Relaxed crystal structures

YO(OH) (P63mc), relaxed in r2SCAN+rVV10:
{"group": "P6_3mc", "cell": {"a": 3.777, "c": 6.862}, "sites": [["Y", "2b", "1/3", "2/3", 0], ["O", "2a", 0, 0, 0.0936], ["O", "2b", "1/3", "2/3", 0.3395], ["H", "2a", 0, 0, 0.2337]]}

Y(OH)3 (R3c), relaxed in r2SCAN+rVV10:
{"group": "R3c", "cell": {"a": 5.77, "c": 15.281}, "sites": [["Y", "6a", 0, 0, 0], ["O", "18b", 0.3498, 0.0023, 0.2507], ["H", "18b", 0.1916, 0.9069, 0.2869]]}

Y(OH)3 (Pmn21), relaxed in r2SCAN+rVV10:
{"group": "Pmn2_1", "cell": {"a": 3.4, "b": 5.314, "c": 7.094}, "sites": [["Y", "2a", 0, 1.0296, 0], ["O", "2a", 0, 0.1945, 0.3197], ["O", "2a", 0, 0.1638, 0.689], ["O", "2a", 0, 0.6768, 0.5102], ["H", "2a", 0, 0.369, 0.3631], ["H", "2a", 0, 0.3401, 0.6566], ["H", "2a", 0, 0.6678, 0.6467]]}

Y(OH)3 (P21), relaxed in r2SCAN+rVV10:
{"group": "P2_1", "cell": {"a": 3.415, "b": 7.114, "c": 5.056, "beta": 105.39}, "sites": [["Y", "2a", 0.2568, 0, 0.0182], ["O", "2a", 0.331, 0.3168, 0.2056], ["O", "2a", 0.3328, 0.6903, 0.181], ["O", "2a", 0.1119, 0.5053, 0.652], ["H", "2a", 0.3362, 0.3687, 0.3847], ["H", "2a", 0.41, 0.672, 0.3768], ["H", "2a", 0.0823, 0.6388, 0.6152]]}

Y(OH)3·H2O (Pmn21), relaxed in r2SCAN+rVV10:
{"group": "Pmn2_1", "cell": {"a": 3.59, "b": 6.1, "c": 7.06}, "sites": [["Y", "2a", 0, 0.0257, 0], ["O", "2a", 0, 0.2544, 0.4869], ["O", "2a", 0, 0.4379, 0.046], ["O", "2a", 0, 0.8431, 0.3048], ["O", "2a", 0, 0.855, 0.6979], ["H", "2a", 0, 0.2733, 0.3509], ["H", "2a", 0, 0.6863, 0.2897], ["H", "2a", 0, 0.6976, 0.6987], ["H", "4b", 0.2133, 0.5415, 0.0275]]}

Y(OH)3·H2O (Pc), relaxed in r2SCAN+rVV10:
{"group": "Pn", "cell": {"a": 3.732, "b": 6.123, "c": 6.791, "beta": 91}, "sites": [["Y", "2a", 0, 0.0407, 0], ["O", "2a", 0.0301, 0.2805, 0.4707], ["O", "2a", 0.9735, 0.4173, 0.082], ["O", "2a", 0.0004, 0.8367, 0.2976], ["O", "2a", 0.009, 0.8747, 0.6968], ["H", "2a", 0.0136, 0.3254, 0.3306], ["H", "2a", 0.0123, 0.6806, 0.2781], ["H", "2a", 0.0113, 0.7177, 0.691], ["H", "2a", 0.175, 0.5046, 0.0399], ["H", "2a", 0.6931, 0.6005, 0.0291]]}

Y(OH)3·H2O (Pc), relaxed in r2SCAN+rVV10:
{"group": "Pc", "cell": {"a": 3.732, "b": 6.123, "c": 7.691, "beta": 118.02}, "sites": [["Y", "2a", 0, 0.0408, 0], ["O", "2a", 0.1084, 0.4173, 0.082], ["O", "2a", 0.2972, 0.1633, 0.7976], ["O", "2a", 0.4405, 0.2805, 0.4707], ["O", "2a", 0.6878, 0.1254, 0.1968], ["H", "2a", 0.2658, 0.3194, 0.7781], ["H", "2a", 0.317, 0.3254, 0.3306], ["H", "2a", 0.3359, 0.3996, 0.5291], ["H", "2a", 0.6796, 0.2824, 0.191], ["H", "2a", 0.8648, 0.4954, 0.5398]]}

Y(OH)3 (P21), relaxed in r2SCAN:
{"group": "P2_1", "cell": {"a": 3.42, "b": 7.135, "c": 5.166, "beta": 104.09}, "sites": [["Y", "2a", 0.2582, 0, 0.0228], ["O", "2a", 0.3229, 0.3178, 0.2013], ["O", "2a", 0.3266, 0.6896, 0.1764], ["O", "2a", 0.1247, 0.5048, 0.6598], ["H", "2a", 0.3281, 0.3671, 0.3775], ["H", "2a", 0.3985, 0.6708, 0.3666], ["H", "2a", 0.0917, 0.6371, 0.6208]]}
